Relaxed structures from a DFT study of Zr on Al's site in GaAl7N8 (Cm)

They can include metastable forms and reference structures, such as a clean host or a free molecule. Learned potentials proposed many of the starting structures, and made any amorphous part.

A periodic cell (Al27Ga4N32Zr, charge +1), relaxed in r2SCAN:
64
Lattice="-5.0094 -6.2314 -5.3961 5.0094 -6.2314 5.3961 -5.0098 -6.2314 5.3975" pbc="T T T"
Al -5.01 -7.856 -2.692
N -4.374 -9.376 -1.836
Al -2.483 -9.357 -1.811
Al -2.459 -6.282 -1.774
Al -2.43 -3.069 -1.771
N -4.363 -6.375 -1.718
N -1.9 -9.353 -0.001
N -6.955 -9.332 -0.015
Ga -5.011 -9.343 -0.011
N -1.945 -6.236 0.02
Ga -0.003 -6.227 0.017
N -1.889 -3.11 0.024
Al 0.008 -3.12 0.021
Al -5.006 -6.271 0.059
N 0.668 -10.873 0.751
Al -7.455 -10.907 0.851
N -4.433 -10.935 0.923
Al -2.552 -10.9 0.872
N -4.384 -7.788 0.942
Al -2.497 -7.801 0.91
N 0.612 -7.83 0.925
Al -2.5 -4.67 0.907
N 0.62 -4.644 0.926
N 0.612 -1.577 0.926
N -6.897 -14.032 2.693
Al -5.007 -14.014 2.694
N -1.895 -14.016 2.704
N -6.982 -10.911 2.705
Al -5.032 -10.908 2.705
N -2.008 -10.898 2.702
Zr 0.072 -10.897 2.701
Al -5.007 -7.791 2.698
N -1.893 -7.801 2.705
Al 0.001 -7.725 2.701
N -1.899 -4.669 2.699
Al -0.002 -4.671 2.698
N -4.376 -6.238 3.529
N -4.41 -15.568 3.56
Al -2.511 -15.579 3.583
N -4.42 -12.462 3.57
Al -2.536 -12.491 3.616
N -4.455 -9.348 3.609
Al -2.563 -9.316 3.611
N 0.684 -9.198 3.643
Al -2.485 -6.23 3.588
N 0.599 -6.202 3.597
Al 2.498 -6.22 3.581
Al -5.007 -15.545 5.335
Ga -5.025 -6.267 5.333
N -1.902 -12.465 5.398
N -1.961 -9.347 5.394
N -1.891 -6.245 5.386
Al 0.008 -6.232 5.39
N 3.05 -6.226 5.39
Ga -0.015 -9.313 5.456
Al -2.502 -14.021 6.304
Al -2.5 -10.911 6.306
N 0.611 -10.937 6.3
Al -2.503 -7.781 6.301
Al 2.51 -7.785 6.306
N 0.622 -7.734 6.331
N -1.886 -14.001 8.092
N -1.886 -10.909 8.092
Al 0.009 -10.906 8.088

A periodic cell (Al27Ga4N32Zr, charge -1), relaxed in r2SCAN:
64
Lattice="-5.0094 -6.2314 -5.3961 5.0094 -6.2314 5.3961 -5.0098 -6.2314 5.3975" pbc="T T T"
Al -5.05 -7.819 -2.678
N -4.4 -9.358 -1.845
Al -2.507 -9.35 -1.813
Al -2.453 -6.28 -1.758
Al -2.29 -3.042 -1.8
N -4.331 -6.396 -1.693
N -6.926 -12.467 0.011
N -6.971 -9.334 -0.005
Ga -5.021 -9.337 -0.007
N -1.93 -9.349 -0.01
N -1.939 -6.238 0.033
N -1.834 -3.124 0.027
N 0.602 -10.85 0.756
N -4.45 -10.952 0.888
Al -7.526 -10.9 0.869
Al -2.561 -10.918 0.863
N -4.388 -7.766 0.92
Al -2.507 -7.801 0.917
N 0.599 -7.807 0.886
Al -2.487 -4.664 0.921
N 0.577 -4.67 0.941
N 0.553 -1.527 0.96
Al -5.023 -14.05 2.638
N -2.073 -10.93 2.645
N -6.908 -14.028 2.713
N -1.938 -14.03 2.697
N -6.949 -10.93 2.701
Al -5.009 -10.92 2.679
Al -4.96 -7.772 2.688
N -1.882 -7.815 2.721
Al 0.026 -7.702 2.671
N -1.904 -4.67 2.728
Al -0.025 -4.66 2.707
Zr 0.113 -10.801 2.912
N -4.434 -12.488 3.533
N 0.942 -9.053 3.471
N -4.432 -15.563 3.573
Al -2.539 -15.58 3.595
Al -2.545 -12.474 3.593
N -4.455 -9.353 3.587
N -4.371 -6.246 3.572
Al -2.491 -6.24 3.609
N 0.586 -6.178 3.586
Al 2.488 -6.234 3.576
Al -2.501 -9.388 3.651
Al -5.034 -15.552 5.35
Ga -0.187 -9.532 5.255
Ga -5.018 -12.459 5.381
N -1.95 -12.466 5.404
Al -0.028 -12.422 5.444
Al -4.932 -9.333 5.429
Al -0.013 -6.276 5.38
N 3.002 -6.252 5.376
Ga 4.95 -6.226 5.374
N -2.227 -9.308 5.506
Al -2.514 -14.021 6.309
Al -2.554 -10.918 6.334
N 0.55 -7.84 6.251
Al 2.451 -7.832 6.272
Al -2.571 -7.74 6.349
N 0.663 -10.97 6.404
N -1.809 -13.949 8.056
N -1.897 -10.91 8.111
Al 0.008 -10.914 8.122

A periodic cell (Al27Ga4N32Zr, charge -1, atomic moments summing to 1.1 μB), relaxed in r2SCAN:
64
Lattice="-5.0094 -6.2314 -5.3961 5.0094 -6.2314 5.3961 -5.0098 -6.2314 5.3975" pbc="T T T"
Al -5.031 -7.865 -2.679
N -4.385 -9.407 -1.849
Al -2.5 -9.349 -1.814
Al -2.535 -6.267 -1.788
Al -2.464 -3.064 -1.759
N -4.382 -6.542 -1.609
N -6.946 -9.336 -0.019
Ga -5.005 -9.349 -0.013
N -1.922 -9.34 -0.013
N -1.942 -6.235 0.012
Ga -0.005 -6.228 0.004
N -1.877 -3.11 0.035
Al 0.014 -3.119 0.017
Al -5.034 -6.295 0.073
Al -7.503 -10.919 0.852
N -4.409 -10.934 0.921
Al -2.504 -10.899 0.92
Al -2.51 -7.795 0.907
N 0.598 -7.831 0.922
Al -2.521 -4.673 0.882
N 0.615 -4.646 0.925
N 0.596 -1.578 0.928
N -4.39 -7.807 0.969
N -6.895 -14.026 2.699
Al -5.012 -13.99 2.695
N -1.913 -14.031 2.701
N -6.94 -10.886 2.703
Al -5.016 -10.902 2.707
N -1.972 -10.904 2.704
Zr 0.381 -10.914 2.7
Al -5.008 -7.809 2.71
N -1.905 -7.793 2.7
Al -0.016 -7.724 2.708
N -1.922 -4.671 2.689
Al -0.023 -4.676 2.687
N -4.423 -15.55 3.534
N -4.383 -6.252 3.511
Al -2.53 -15.578 3.587
N -4.397 -12.458 3.575
Al -2.484 -12.454 3.598
Al -2.511 -9.36 3.593
N -4.429 -9.347 3.62
Al -2.498 -6.236 3.589
N 0.592 -6.18 3.584
Al 2.486 -6.222 3.581
N 0.702 -9.062 3.72
Al -5.031 -15.545 5.317
N -1.927 -12.473 5.422
N -1.981 -9.334 5.414
Ga -0.032 -9.3 5.446
N -1.875 -6.247 5.375
Al 0.019 -6.226 5.387
N 3.032 -6.234 5.383
N -4.337 -17.093 5.97
Al -2.516 -14.042 6.312
Al -2.507 -10.907 6.307
N 0.592 -10.939 6.302
Al -2.52 -7.753 6.316
Al 2.499 -7.787 6.307
N 0.618 -7.719 6.346
N -1.881 -13.997 8.094
N -1.89 -10.906 8.096
Al 0.004 -10.906 8.091
Ga -0.03 -12.484 10.728

A periodic cell (Al27Ga4N32Zr, charge -3), relaxed in r2SCAN:
64
Lattice="-5.0094 -6.2314 -5.3961 5.0094 -6.2314 5.3961 -5.0098 -6.2314 5.3975" pbc="T T T"
Al -5.062 -7.794 -2.653
N -4.415 -9.379 -1.853
Al -2.526 -9.363 -1.808
Al -2.496 -6.266 -1.774
Al -2.046 -3.066 -1.764
N -4.362 -6.401 -1.679
Ga -0.078 -12.448 0.01
N -6.97 -9.332 0.005
Ga -5.025 -9.333 -0.011
N -1.956 -9.346 -0.005
Al -0.047 -9.326 0.03
Ga -0.02 -6.259 0.022
N -1.95 -6.222 0.011
N -1.73 -3.133 0.106
N 0.655 -10.863 0.752
N -4.449 -10.958 0.866
Al -7.489 -10.908 0.884
Al -2.558 -10.923 0.896
N -4.409 -7.76 0.894
Al -2.545 -7.768 0.898
N 0.608 -7.821 0.936
Al -2.477 -4.653 0.932
N 0.575 -4.719 0.978
N 0.552 -1.498 0.991
N -6.923 -14.038 2.718
Al -5.038 -14.048 2.682
N -1.952 -14.039 2.717
N -6.868 -10.968 2.68
N -2.134 -10.984 2.658
Al -4.924 -10.94 2.688
Al -4.894 -7.755 2.688
N -2.061 -7.661 2.671
Al -0.044 -4.705 2.725
Al -0.086 -7.905 2.759
N -1.923 -4.64 2.751
Zr 0.262 -10.602 2.888
N -4.459 -15.566 3.612
Al -2.561 -15.567 3.616
N -4.432 -12.518 3.578
Al -2.534 -12.476 3.605
N -4.523 -9.351 3.586
Al -2.226 -9.356 3.587
N 1.22 -9.01 3.643
Al 2.448 -6.299 3.575
N -4.411 -6.205 3.608
Al -2.545 -6.184 3.622
N 0.537 -6.249 3.59
Ga -0.134 -9.453 5.247
N -1.95 -12.467 5.415
Al -0.037 -12.409 5.416
Al -0.018 -6.288 5.382
N 2.985 -6.261 5.38
N -1.917 -6.244 5.407
Al -4.803 -9.342 5.457
N -2.363 -9.319 5.501
Al -2.51 -14.021 6.342
Al -2.564 -10.932 6.337
Al 2.47 -7.852 6.279
N 0.554 -7.822 6.305
N 0.658 -10.962 6.416
Al -2.585 -7.742 6.351
N -1.738 -13.928 8.039
N -1.929 -10.928 8.124
Al -0.025 -10.906 8.133

A periodic cell (Al27Ga4N32Zr, charge -3, atomic moments summing to 1.1 μB), relaxed in r2SCAN:
64
Lattice="-5.0094 -6.2314 -5.3961 5.0094 -6.2314 5.3961 -5.0098 -6.2314 5.3975" pbc="T T T"
Al -5.055 -7.802 -2.659
N -4.405 -9.376 -1.854
Al -2.515 -9.356 -1.806
Al -2.5 -6.258 -1.78
Al -2.16 -3.065 -1.785
N -4.352 -6.409 -1.718
Ga -0.054 -12.454 0.008
N -6.954 -9.332 0.016
Ga -5.013 -9.328 -0.011
N -1.953 -9.35 -0.005
N -1.955 -6.225 0.015
Ga -0.026 -6.244 -0.009
Al -0.031 -9.349 0.087
N -1.763 -3.132 0.066
N -4.447 -10.959 0.866
Al -7.476 -10.917 0.899
Al -2.559 -10.917 0.894
N -4.392 -7.752 0.898
Al -2.525 -7.78 0.907
N 0.631 -7.776 0.892
Al -2.474 -4.655 0.939
N 0.56 -4.715 0.973
N 0.539 -1.513 0.984
Al -5.029 -14.06 2.681
N -6.912 -14.031 2.723
N -1.949 -14.048 2.722
N -2.166 -10.963 2.678
N -6.852 -10.949 2.702
Al -4.924 -10.929 2.686
Al -4.911 -7.76 2.682
Al -0.037 -7.828 2.685
N -1.981 -7.707 2.695
Al -0.037 -4.693 2.728
N -1.913 -4.649 2.759
Zr 0.064 -10.6 2.88
N 1.113 -9 3.521
N -4.459 -15.569 3.637
Al -2.563 -15.578 3.633
N -4.429 -12.512 3.559
Al -2.54 -12.487 3.613
N -4.453 -9.341 3.582
Al 2.465 -6.282 3.584
N -4.391 -6.232 3.599
Al -2.52 -6.204 3.633
N 0.559 -6.228 3.586
Al -2.384 -9.354 3.655
Ga -0.138 -9.489 5.255
N -1.93 -12.459 5.414
Al -0.002 -12.375 5.395
Al -4.817 -9.342 5.449
N -1.895 -6.259 5.417
Al -0.004 -6.298 5.382
N 2.998 -6.255 5.39
N -2.394 -9.322 5.542
N -4.298 -17.135 6.125
Al -2.491 -14.012 6.333
N 0.571 -7.836 6.299
Al 2.478 -7.849 6.287
Al -2.568 -10.939 6.351
Al -2.59 -7.739 6.368
N 0.678 -10.965 6.455
N -1.748 -13.937 8.053
N -1.916 -10.928 8.133
Al -0.009 -10.912 8.155

A periodic cell (Al27Ga4N32Zr, charge -2, atomic moments summing to 0.5 μB), relaxed in r2SCAN:
64
Lattice="-5.0094 -6.2314 -5.3961 5.0094 -6.2314 5.3961 -5.0098 -6.2314 5.3975" pbc="T T T"
Al -5.065 -7.796 -2.67
N -4.415 -9.367 -1.861
Al -2.524 -9.358 -1.816
Al -2.49 -6.267 -1.771
Al -2.156 -3.058 -1.793
N -4.371 -6.382 -1.691
N -1.945 -9.352 -0.014
N -6.973 -9.332 -0.008
Ga -5.025 -9.337 -0.019
Al -0.038 -9.325 -0.019
N -1.959 -6.23 0.018
Ga -0.027 -6.248 0
N -1.778 -3.129 0.055
N 0.638 -10.857 0.744
N -4.452 -10.955 0.866
Al -7.499 -10.903 0.876
Al -2.563 -10.926 0.876
N -4.391 -7.772 0.907
Al -2.52 -7.791 0.907
N 0.6 -7.816 0.906
Al -2.499 -4.653 0.908
N 0.566 -4.702 0.955
N 0.545 -1.506 0.969
N -2.119 -10.98 2.643
N -6.926 -14.028 2.716
Al -5.039 -14.045 2.656
N -1.952 -14.043 2.699
N -6.887 -10.952 2.687
Al -4.946 -10.932 2.681
Al -4.918 -7.77 2.687
Al -0.03 -7.819 2.715
N -1.965 -7.736 2.696
N -1.93 -4.655 2.723
Al -0.047 -4.685 2.708
Zr 0.176 -10.67 2.859
N 1.107 -9.025 3.541
N -4.454 -15.568 3.579
Al -2.558 -15.576 3.597
N -4.437 -12.511 3.557
Al -2.543 -12.485 3.591
N -4.45 -9.352 3.586
Al -2.37 -9.39 3.628
Al 2.463 -6.272 3.568
N -4.392 -6.218 3.571
Al -2.519 -6.212 3.609
N 0.554 -6.217 3.578
Ga -0.191 -9.442 5.242
N -1.947 -12.466 5.402
Al -0.032 -12.444 5.428
Al -4.86 -9.339 5.442
Al -0.02 -6.278 5.373
N 2.993 -6.258 5.367
N -1.921 -6.241 5.401
Ga 4.94 -6.217 5.377
N -2.311 -9.32 5.529
Al -2.514 -14.021 6.322
Al -2.57 -10.934 6.34
N 0.551 -7.822 6.274
Al 2.463 -7.841 6.268
N 0.627 -10.946 6.36
Al -2.588 -7.738 6.353
N -1.76 -13.94 8.04
N -1.921 -10.924 8.117
Al -0.019 -10.908 8.102

A periodic cell (Al27Ga4N32Zr, charge -2, atomic moments summing to 1.6 μB), relaxed in r2SCAN:
64
Lattice="-5.0094 -6.2314 -5.3961 5.0094 -6.2314 5.3961 -5.0098 -6.2314 5.3975" pbc="T T T"
Al -5.033 -7.825 -2.692
N -4.403 -9.384 -1.865
Al -2.517 -9.355 -1.823
Al -2.509 -6.268 -1.795
Al -2.306 -3.055 -1.771
N -4.355 -6.437 -1.738
N -6.96 -9.334 -0.005
Ga -5.02 -9.325 -0.029
N -1.962 -9.348 -0.022
N -1.955 -6.223 0.007
Ga -0.016 -6.233 -0.002
Al -0.041 -9.357 0.068
N -1.833 -3.126 0.051
Al -7.481 -10.92 0.874
N -4.464 -10.947 0.868
Al -2.57 -10.917 0.874
N -4.408 -7.752 0.903
Al -2.533 -7.784 0.894
N 0.625 -7.789 0.902
Al -2.495 -4.669 0.927
N 0.601 -4.656 0.928
N 0.589 -1.577 0.931
N -6.912 -14.035 2.695
Al -5.032 -14.046 2.693
N -1.931 -14.049 2.703
N -2.187 -10.981 2.659
N -6.916 -10.913 2.705
Al -4.963 -10.919 2.685
Al -4.96 -7.771 2.677
Al -0.053 -7.81 2.675
N -1.973 -7.724 2.688
N -1.912 -4.656 2.726
Al -0.024 -4.683 2.698
Zr 0.011 -10.658 2.836
N -4.455 -15.569 3.623
Al -2.557 -15.581 3.609
N -4.448 -12.499 3.563
Al -2.553 -12.499 3.599
Al -2.454 -9.364 3.576
N -4.438 -9.339 3.595
Al 2.465 -6.26 3.566
N -4.402 -6.235 3.563
Al -2.524 -6.208 3.61
N 0.562 -6.217 3.561
N 0.927 -9.006 3.689
Ga -0.064 -9.431 5.35
N -1.935 -12.467 5.397
Al -0.012 -12.406 5.366
Al -4.955 -9.346 5.412
N -2.067 -9.328 5.449
N -1.894 -6.255 5.392
Al -0.002 -6.276 5.366
N 3.012 -6.253 5.372
Ga 4.976 -6.242 5.384
N -4.304 -17.143 6.115
Al -2.498 -14.016 6.306
Al -2.523 -10.918 6.305
Al -2.533 -7.768 6.318
N 0.583 -7.788 6.325
Al 2.472 -7.817 6.297
N 0.647 -10.949 6.405
N -1.817 -13.978 8.061
N -1.914 -10.921 8.101
Al -0.013 -10.905 8.135

A periodic cell (Al27Ga4N32Zr, atomic moments summing to 0.6 μB), relaxed in r2SCAN:
64
Lattice="-5.0094 -6.2314 -5.3961 5.0094 -6.2314 5.3961 -5.0098 -6.2314 5.3975" pbc="T T T"
Al -5.015 -7.844 -2.685
N -4.376 -9.384 -1.847
Al -2.488 -9.358 -1.816
Al -2.483 -6.291 -1.766
Al -2.435 -3.053 -1.76
N -4.348 -6.439 -1.69
N -6.949 -9.329 -0.019
Ga -5.005 -9.343 -0.019
N -1.911 -9.35 -0.011
Al -5.014 -6.28 0.035
N -1.938 -6.237 0.026
Ga 0.001 -6.236 0.016
N -1.881 -3.111 0.036
Al 0.013 -3.124 0.024
Al -7.467 -10.908 0.835
N -4.437 -10.934 0.922
Al -2.538 -10.893 0.901
N -4.386 -7.793 0.944
Al -2.502 -7.803 0.913
N 0.605 -7.848 0.931
Al -2.506 -4.672 0.904
N 0.619 -4.652 0.928
N 0.609 -1.584 0.925
N -6.891 -14.034 2.692
Al -5.005 -14.007 2.703
N -1.9 -14.016 2.704
N -6.999 -10.909 2.704
Al -5.033 -10.913 2.708
N -2.024 -10.883 2.698
Zr 0.208 -10.827 2.692
Al -5.007 -7.798 2.693
N -1.901 -7.794 2.707
Al -0.009 -7.723 2.712
N -1.907 -4.667 2.7
Al -0.009 -4.669 2.695
N -4.378 -6.252 3.515
N -4.414 -15.568 3.553
Al -2.517 -15.571 3.583
N -4.412 -12.464 3.578
Al -2.503 -12.455 3.599
N -4.463 -9.35 3.611
Al -2.556 -9.337 3.595
Al -2.491 -6.232 3.589
N 0.595 -6.189 3.592
Al 2.491 -6.22 3.581
N 0.703 -9.117 3.717
Al -5.017 -15.571 5.335
Ga -5.038 -6.277 5.324
N -1.911 -12.469 5.403
N -1.976 -9.344 5.399
N -1.881 -6.252 5.381
Al 0.015 -6.233 5.39
N 3.034 -6.229 5.386
Ga -0.029 -9.308 5.473
N -4.326 -17.139 6.059
Al -2.509 -14.027 6.303
Al -2.502 -10.913 6.303
N 0.607 -10.942 6.3
Al -2.508 -7.779 6.305
Al 2.505 -7.783 6.311
N 0.621 -7.727 6.348
N -1.884 -13.996 8.087
N -1.885 -10.911 8.09
Al 0.01 -10.914 8.087

A periodic cell (Al55Ga8N64Zr, charge +1), relaxed in r2SCAN:
128
Lattice="-10.0192 -6.2314 0.0014 10.0192 -6.2314 -0.0014 -0.0004 -6.2314 10.7936" pbc="T T T"
N -1.981 -6.227 0.002
N 3.11 -6.204 -0.001
Al 5.015 -6.221 0.002
N -1.922 -3.12 0.008
Al -0.008 -3.122 0.001
Ga 5.009 -3.131 -0.001
Al -2.5 -10.9 0.91
N 0.522 -10.867 0.928
Zr 2.58 -10.912 0.906
Al -7.512 -7.86 0.905
N -4.386 -7.776 0.935
Al -2.5 -7.797 0.917
N 0.612 -7.819 0.923
Al 7.519 -7.788 0.916
Al 2.501 -7.715 0.905
N 5.63 -7.745 0.932
N -4.472 -4.711 0.928
Al -2.528 -4.671 0.911
Al 2.498 -4.678 0.911
N 5.63 -4.708 0.929
N 0.602 -4.641 0.926
N 0.615 -1.591 0.923
Al 0.001 -14.022 2.707
N -1.918 -10.901 2.714
Al -0.041 -10.901 2.743
N -6.911 -7.779 2.699
Al -5.002 -7.794 2.709
N -1.892 -7.798 2.706
Al 0.002 -7.791 2.707
N 3.106 -7.793 2.698
Al 5.013 -7.785 2.708
N 8.126 -7.788 2.704
N -1.917 -4.67 2.699
Al -0.008 -4.671 2.704
N 3.108 -4.678 2.701
Al 5.01 -4.676 2.704
Al -4.947 -4.678 2.765
N 3.168 -10.909 2.864
Al -2.501 -12.466 3.606
N 0.597 -12.459 3.6
Al -7.502 -9.354 3.601
N -4.424 -9.349 3.602
Al -2.524 -9.344 3.602
N 0.631 -9.35 3.564
N 5.615 -9.334 3.61
Al 7.516 -9.339 3.601
N -4.37 -6.249 3.576
Al -2.476 -6.241 3.607
N 0.587 -6.23 3.599
Al 2.491 -6.226 3.596
N 5.626 -6.232 3.563
N 0.621 -3.116 3.562
Al 2.494 -12.497 3.657
Al 2.519 -9.314 3.662
N -1.905 -12.464 5.401
Al -0.003 -12.463 5.407
N 3.059 -12.472 5.424
Ga 5.012 -12.469 5.412
N -6.915 -9.348 5.4
Al -5.006 -9.348 5.401
N -1.959 -9.346 5.399
Ga -0.01 -9.347 5.408
N 3.114 -9.339 5.427
Al 5.021 -9.344 5.411
N 8.066 -9.348 5.398
Ga 10.015 -9.349 5.399
N -1.898 -6.231 5.404
Al 0.004 -6.23 5.403
N 3.049 -6.231 5.394
Ga 5.005 -6.232 5.398
Al -2.499 -14.019 6.305
N 0.612 -13.989 6.321
Al 2.503 -14.027 6.302
Al -7.513 -10.902 6.299
N -4.398 -10.873 6.32
Al -2.504 -10.908 6.303
N 0.617 -10.937 6.318
Al 2.511 -10.903 6.313
N 5.625 -10.874 6.323
Al 7.519 -10.909 6.304
N -4.39 -7.827 6.322
Al -2.5 -7.784 6.306
N 0.613 -7.756 6.322
Al 2.504 -7.791 6.302
N 5.63 -7.818 6.319
N 0.617 -4.705 6.324
N -1.896 -14.02 8.099
Al -0.002 -14.015 8.095
N 3.115 -14.006 8.077
N -6.905 -10.903 8.105
Al -4.998 -10.905 8.094
N -1.893 -10.909 8.096
Al 0.005 -10.907 8.095
N 3.109 -10.903 8.099
Al 5.007 -10.904 8.099
N 8.121 -10.91 8.1
Al -5.005 -7.784 8.092
N -1.895 -7.783 8.101
Al 0 -7.791 8.096
N 3.116 -7.815 8.076
Al 5.015 -7.801 8.089
Al -0.003 -4.675 8.096
Al 2.493 -15.545 8.927
Al -7.494 -12.501 8.932
N -4.373 -9.346 8.945
Al -2.497 -15.579 8.989
N 0.597 -15.578 8.996
N -4.404 -12.468 8.977
Al -2.504 -12.464 8.98
N 0.621 -12.464 8.962
Al 2.521 -12.456 8.992
N 5.599 -12.464 8.996
Al 7.499 -12.462 8.984
Al 2.496 -9.357 8.988
Al -2.477 -9.347 8.985
N 0.588 -9.347 8.997
N 5.631 -9.349 8.958
N 0.634 -6.231 8.958
N 3.1 -15.441 10.71
N -6.854 -12.608 10.713
N -1.918 -15.573 10.792
Al -0.036 -15.546 10.777
Al -4.945 -12.518 10.767
Ga -0.02 -12.454 10.791
N 8.052 -12.467 10.789
N 3.055 -9.38 10.786
Ga -4.951 -9.302 10.768
Ga -0.039 -6.266 10.771

A periodic cell (Al27Ga4N32Zr, charge +1), relaxed in HSE06:
64
Lattice="-5.0094 -6.2314 -5.3961 5.0094 -6.2314 5.3961 -5.0098 -6.2314 5.3975" pbc="T T T"
Al -5.004 -7.779 -2.701
N -4.379 -9.341 -1.856
Al -2.487 -9.349 -1.817
N -4.417 -6.224 -1.795
Al -2.517 -6.259 -1.739
N -6.924 -9.22 -0.075
Ga -4.959 -9.301 -0.03
N -1.939 -9.345 -0.009
Al -0.043 -9.32 -0.015
N -1.949 -6.239 0.036
Ga -0.004 -6.229 0.01
N -1.897 -3.105 0.039
Al 0.006 -3.115 0.014
Zr -7.439 -10.912 0.909
N -4.474 -10.936 0.92
Al -2.526 -10.899 0.901
N 0.525 -10.871 0.921
Al -2.503 -7.798 0.912
N 0.616 -7.827 0.916
N -4.392 -7.747 0.927
Al -2.497 -4.668 0.919
N 0.611 -4.643 0.923
N 0.619 -1.576 0.917
N -6.911 -14.004 2.699
Al -5.007 -14.014 2.701
N -1.89 -13.996 2.685
N -1.935 -10.901 2.699
Al -0.046 -10.901 2.733
Al -5.009 -7.792 2.702
N -1.891 -7.82 2.684
Al 0.005 -7.8 2.694
N -1.903 -4.668 2.723
Al 0.001 -4.672 2.699
Al -4.953 -10.906 2.759
N -6.86 -10.907 2.858
Al -2.519 -15.539 3.537
Al -2.491 -6.269 3.539
N -4.421 -15.576 3.6
N -4.376 -12.476 3.577
Al -2.485 -12.463 3.606
N 0.624 -9.352 3.564
N -4.408 -9.332 3.613
Al -2.511 -9.345 3.601
N -4.388 -6.232 3.563
N 0.602 -6.236 3.574
Al 2.498 -6.226 3.574
Al 2.518 -9.316 3.661
N -1.854 -6.362 5.321
Al 0.005 -12.45 5.409
N -1.896 -12.436 5.4
N -1.948 -9.373 5.394
Ga -0.003 -9.358 5.405
Al 0.057 -6.28 5.367
Ga 4.959 -6.26 5.374
N 3.02 -6.229 5.384
Al -2.506 -13.955 6.301
Al -2.505 -10.908 6.304
N 0.624 -10.933 6.325
Al -2.501 -7.847 6.301
N 0.622 -7.774 6.324
Al 2.508 -7.786 6.309
N -1.902 -14.026 8.096
N -1.895 -10.907 8.094
Al 0.003 -10.904 8.096

A periodic cell (Al27Ga4N32Zr, net moment 1 μB), relaxed in HSE06:
64
Lattice="-5.0094 -6.2314 -5.3961 5.0094 -6.2314 5.3961 -5.0098 -6.2314 5.3975" pbc="T T T"
Al -5.007 -7.777 -2.707
N -4.373 -9.341 -1.866
Al -2.484 -9.351 -1.818
N -4.43 -6.227 -1.792
Al -2.528 -6.263 -1.732
Al -2.499 -3.114 -1.74
N -6.917 -9.132 -0.141
Ga -0.019 -12.447 -0.008
Ga -4.972 -9.289 -0.038
N -1.944 -9.348 -0.011
Al -0.032 -9.34 -0.004
N -1.958 -6.252 0.05
Ga -0.015 -6.23 0.005
N -1.901 -3.103 0.042
Al -0.002 -3.107 0.012
N -4.496 -10.941 0.922
Al -2.53 -10.903 0.901
N 0.529 -10.856 0.916
Zr -7.278 -10.837 0.901
Al -2.504 -7.807 0.918
N 0.608 -7.819 0.914
N -4.389 -7.742 0.929
Al -2.495 -4.672 0.919
N 0.602 -4.639 0.923
N 0.61 -1.575 0.914
N -6.916 -14.009 2.701
Al -5.014 -14.011 2.699
N -1.891 -13.988 2.666
N -1.932 -10.901 2.7
Al -0.021 -10.893 2.697
Al -5.015 -7.8 2.702
N -1.893 -7.824 2.682
Al 0.002 -7.8 2.693
N -1.908 -4.671 2.724
Al -0.005 -4.674 2.703
Al -4.971 -10.903 2.777
N -6.843 -10.939 2.947
Al -2.531 -15.53 3.518
N -4.432 -15.572 3.591
N -4.365 -12.481 3.579
Al -2.477 -12.462 3.605
N -4.399 -9.329 3.617
Al -2.504 -9.347 3.606
N 0.615 -9.348 3.573
Al -2.497 -6.276 3.567
N -4.396 -6.238 3.554
N 0.609 -6.235 3.568
Al 2.501 -6.236 3.575
N -1.839 -6.428 5.301
N -1.901 -12.422 5.405
Al -0.001 -12.449 5.408
N -1.954 -9.384 5.404
Ga -0.01 -9.356 5.41
Al 0.031 -6.292 5.357
N 3.02 -6.229 5.378
Al -2.516 -13.947 6.294
Al -2.513 -10.907 6.31
N 0.625 -10.935 6.325
Al -2.51 -7.836 6.292
N 0.628 -7.775 6.327
Al 2.51 -7.78 6.297
N -1.908 -14.041 8.091
N -1.896 -10.913 8.096
Al 0.004 -10.907 8.098

A periodic cell (Al27Ga4N32Zr, charge -1, net moment 2 μB), relaxed in HSE06:
64
Lattice="-5.0094 -6.2314 -5.3961 5.0094 -6.2314 5.3961 -5.0098 -6.2314 5.3975" pbc="T T T"
Al -5.008 -7.774 -2.706
N -4.371 -9.334 -1.861
Al -2.484 -9.338 -1.814
N -4.439 -6.224 -1.789
Al -2.538 -6.239 -1.746
N -6.96 -9.058 -0.175
Ga -5.042 -9.301 -0.036
N -1.922 -9.341 -0.02
N -1.967 -6.248 0.045
Ga -0.025 -6.221 -0.001
N -1.904 -3.084 0.049
Al -0.005 -3.1 0.009
N -4.443 -10.953 0.936
Zr -7.148 -10.899 0.91
Al -2.519 -10.895 0.9
N 0.551 -10.847 0.904
Al -2.509 -7.812 0.901
N 0.594 -7.8 0.915
N -4.391 -7.746 0.921
Al -2.501 -4.663 0.908
N 0.59 -4.633 0.925
N 0.604 -1.576 0.913
N -6.916 -13.993 2.695
Al -5.016 -13.99 2.687
N -1.889 -13.973 2.652
N -1.909 -10.891 2.701
Al 0.007 -10.893 2.675
Al -5.017 -7.804 2.689
N -1.892 -7.823 2.662
Al 0 -7.791 2.689
N -1.916 -4.661 2.712
Al -0.013 -4.661 2.717
Al -4.969 -10.891 2.773
N -6.823 -10.908 3.016
Al -2.544 -15.512 3.521
Al -2.503 -6.275 3.543
N -4.401 -6.235 3.54
N -4.444 -15.559 3.566
N -4.357 -12.473 3.582
Al -2.47 -12.454 3.605
N -4.384 -9.317 3.622
Al -2.493 -9.339 3.603
N 0.614 -9.338 3.568
N 0.621 -6.228 3.557
Al 2.51 -6.222 3.573
Al 2.51 -9.327 3.658
N -1.825 -6.487 5.242
Al 0.031 -6.274 5.347
Ga -5.002 -18.662 5.394
Al -5.004 -15.572 5.388
Al -0.006 -12.451 5.409
N -1.903 -12.398 5.411
N -1.955 -9.38 5.406
Ga -0.012 -9.344 5.404
N 3.044 -6.216 5.368
Al -2.531 -13.938 6.284
Al -2.523 -10.894 6.31
N 0.62 -10.927 6.316
Al -2.52 -7.825 6.287
N 0.632 -7.766 6.316
Al 2.513 -7.756 6.292
N -1.91 -14.024 8.088
N -1.896 -10.899 8.089
Al 0.003 -10.9 8.091
